Relaxed structures from a DFT study of the etch step (*O)3SiBr + HCl(g) → (*O)2SiBrCl + *OH (HCl breaking the Si-O back bond) on α-cristobalite SiO2(101) with 4.9 single silanols per nm²

They can include metastable forms, forms that only their symmetry keeps from distorting, and reference structures, such as a clean host or a free molecule. Many lattices were held, and may come from another functional. Learned potentials proposed many of the starting structures, and made any amorphous part.

A slab (1 Br, 1 Cl, 16 H, 63 O and 32 Si atoms), relaxed in r2SCAN+rVV10 with the first 40 atoms held:
113
Lattice="12.8567 0 0 -2.0524 12.6918 0 0 0 25" pbc="T T F"
H 7.08 2.814 6
H 3.353 5.987 6
H -0.375 9.16 6
H 8.755 12.333 6
H 1.73 0.184 6.474
H 10.859 3.357 6.474
H 7.132 6.53 6.474
H 3.405 9.703 6.474
O 5.86 1.102 7.332
O 2.133 4.275 7.332
O 11.262 7.448 7.332
O 7.535 10.621 7.332
Si 6.589 2.542 7.355
Si 2.862 5.715 7.355
Si -0.866 8.888 7.355
Si 8.264 12.061 7.355
Si 2.254 0.295 7.843
O 9.267 0.518 7.774
Si 11.383 3.467 7.843
O 5.539 3.691 7.774
Si 7.656 6.64 7.843
O 1.812 6.864 7.774
Si 3.929 9.813 7.843
O 10.941 10.037 7.774
O 0 2.816 7.898
O 9.129 5.989 7.898
O 5.402 9.162 7.898
O 1.675 12.335 7.898
Si 5.232 0.017 8.345
O 2.383 1.84 8.29
Si 1.505 3.19 8.345
O 11.512 5.013 8.29
Si 10.634 6.363 8.345
O 7.785 8.186 8.29
Si 6.907 9.536 8.345
O 4.058 11.358 8.29
O 7.806 2.577 8.414
O 4.078 5.75 8.414
O 0.351 8.923 8.414
O 9.481 12.096 8.414
Si 5.38 4.893 8.847
Si 10.779 11.238 8.85
Si 9.106 1.718 8.854
O 10.407 2.676 8.864
O 6.68 5.848 8.864
Si 1.65 8.064 8.853
O 2.953 9.025 8.873
O -0.77 12.19 8.867
O 5.228 0.628 9.85
O 1.523 3.838 9.82
O 10.649 7.023 9.818
O 6.94 10.162 9.824
O 5.193 4.292 10.334
O 1.456 7.477 10.344
O 10.57 10.663 10.342
O 8.924 1.144 10.355
O 0.041 2.185 11.226
O 9.134 5.426 11.232
O 5.543 8.41 11.242
Si 6.214 9.889 11.239
Si 4.587 0.468 11.319
Si 0.828 3.601 11.251
Si 9.96 6.821 11.259
O 1.879 11.686 11.443
H 4.152 10.613 11.518
O 5.038 10.99 11.452
O 3.484 1.622 11.587
O -0.188 4.815 11.567
O 8.969 8.05 11.589
Si 9.426 1.418 11.868
Si 5.683 4.483 11.864
Si 1.946 7.665 11.878
Si 11.064 10.886 11.868
O 10.866 0.755 12.149
O 7.157 3.86 12.093
O 3.416 7.038 12.093
O -0.317 10.256 12.054
O 9.59 2.998 12.162
O 2.077 9.237 12.249
O -1.649 12.454 12.228
Si 8.686 4.327 12.341
O 5.807 6.032 12.272
Si 12.419 1.132 12.37
O 1.977 3.617 12.391
O 11.126 6.805 12.386
Si 4.965 7.403 12.381
O 7.372 10.034 12.36
Si 1.209 10.591 12.448
O 5.726 0.685 12.452
Si 3.306 2.766 12.735
Si -0.414 5.928 12.727
Si 8.698 9.178 12.728
O 4.612 3.712 12.794
O 0.876 6.904 12.824
O 9.993 10.149 12.832
O 8.363 0.728 12.876
Si 6.912 0.539 13.514
O -0.193 1.807 13.833
O 8.889 4.963 13.825
O 5.102 8.064 13.851
O 1.258 11.115 13.978
O -0.768 5.195 14.138
O 8.328 8.467 14.145
H 0.697 1.707 14.2
O 2.992 2.116 14.191
H 9.794 4.93 14.17
H 5.995 8.25 14.172
H -0.352 4.343 14.316
H 8.764 7.638 14.365
H 2.113 11.102 14.422
Cl 4.717 11.449 14.499
H 3.737 1.826 14.728
Br 6.611 2.073 15.076

A slab (1 Br, 1 Cl, 16 H, 63 O and 32 Si atoms), relaxed in r2SCAN+rVV10 with the first 40 atoms held:
113
Lattice="12.8567 0 0 -2.0524 12.6918 0 0 0 25" pbc="T T F"
H 7.08 2.814 6
H 3.353 5.987 6
H -0.375 9.16 6
H 8.755 12.333 6
H 1.73 0.184 6.474
H 10.859 3.357 6.474
H 7.132 6.53 6.474
H 3.405 9.703 6.474
O 5.86 1.102 7.332
O 2.133 4.275 7.332
O 11.262 7.448 7.332
O 7.535 10.621 7.332
Si 6.589 2.542 7.355
Si 2.862 5.715 7.355
Si -0.866 8.888 7.355
Si 8.264 12.061 7.355
Si 2.254 0.294 7.843
O 9.266 0.518 7.774
Si 11.383 3.467 7.843
O 5.539 3.691 7.774
Si 7.656 6.64 7.843
O 1.812 6.864 7.774
Si 3.929 9.813 7.843
O 10.942 10.037 7.774
O 0 2.816 7.898
O 9.129 5.989 7.898
O 5.402 9.162 7.898
O 1.675 12.335 7.898
Si 5.232 0.017 8.345
O 2.383 1.84 8.29
Si 1.505 3.19 8.345
O 11.512 5.013 8.29
Si 10.634 6.363 8.345
O 7.785 8.186 8.29
Si 6.907 9.536 8.345
O 4.058 11.358 8.29
O 7.806 2.577 8.414
O 4.078 5.75 8.414
O 0.351 8.923 8.414
O 9.48 12.096 8.414
Si 5.381 4.895 8.846
Si 9.105 1.719 8.851
O 10.408 2.67 8.87
O 6.679 5.852 8.862
Si 1.651 8.065 8.854
O 2.952 9.024 8.863
Si 10.78 11.237 8.853
O -0.772 12.192 8.865
O 1.518 3.851 9.815
O 10.644 7.041 9.809
O 6.971 10.154 9.823
O 5.261 0.625 9.852
O 5.21 4.291 10.331
O 1.464 7.484 10.348
O 10.574 10.671 10.348
O 8.89 1.118 10.351
H 5.422 12.022 10.737
O -0.007 2.26 11.235
Si 0.809 3.659 11.246
O 9.076 5.519 11.241
Si 9.938 6.89 11.248
Si 6.22 10.039 11.248
Si 4.564 0.526 11.31
O 5.2 11.3 11.339
O 5.384 8.663 11.357
O 1.747 11.805 11.422
O 3.541 1.763 11.535
O -0.188 4.896 11.541
O 8.973 8.144 11.561
Si 9.394 1.483 11.86
Si 5.665 4.599 11.856
Si 1.922 7.734 11.886
Si 11.048 10.937 11.876
O 9.549 3.073 12.049
O 5.792 6.18 12.12
O -0.345 10.315 12.118
O 10.826 0.823 12.166
O 7.122 3.972 12.17
O 3.381 7.11 12.162
O 2.035 9.309 12.209
O -1.686 12.518 12.185
Si 8.67 4.4 12.343
Si 12.386 1.19 12.368
O 1.95 3.67 12.393
O 11.097 6.861 12.38
Si 4.924 7.515 12.412
O 7.369 10.099 12.386
Si 1.195 10.667 12.444
O 5.698 0.709 12.455
Si 3.316 2.866 12.715
Si -0.435 5.994 12.712
Si 8.693 9.237 12.732
O 4.571 3.882 12.805
O 0.839 6.981 12.831
O 8.321 0.857 12.896
O 9.974 10.221 12.851
Si 6.879 0.558 13.52
O -0.216 1.835 13.84
O 8.957 4.965 13.837
O 5.129 8.016 13.936
O 1.317 11.182 13.975
H 9.886 4.972 14.118
O -0.808 5.244 14.112
O 8.324 8.497 14.133
H 0.676 1.737 14.2
O 3.025 2.165 14.151
H 6.034 8.2 14.22
H -0.341 4.43 14.331
H 8.827 7.718 14.392
H 2.181 11.107 14.395
Cl 4.771 11.426 14.424
H 3.782 1.865 14.668
Br 6.501 2.027 15.129
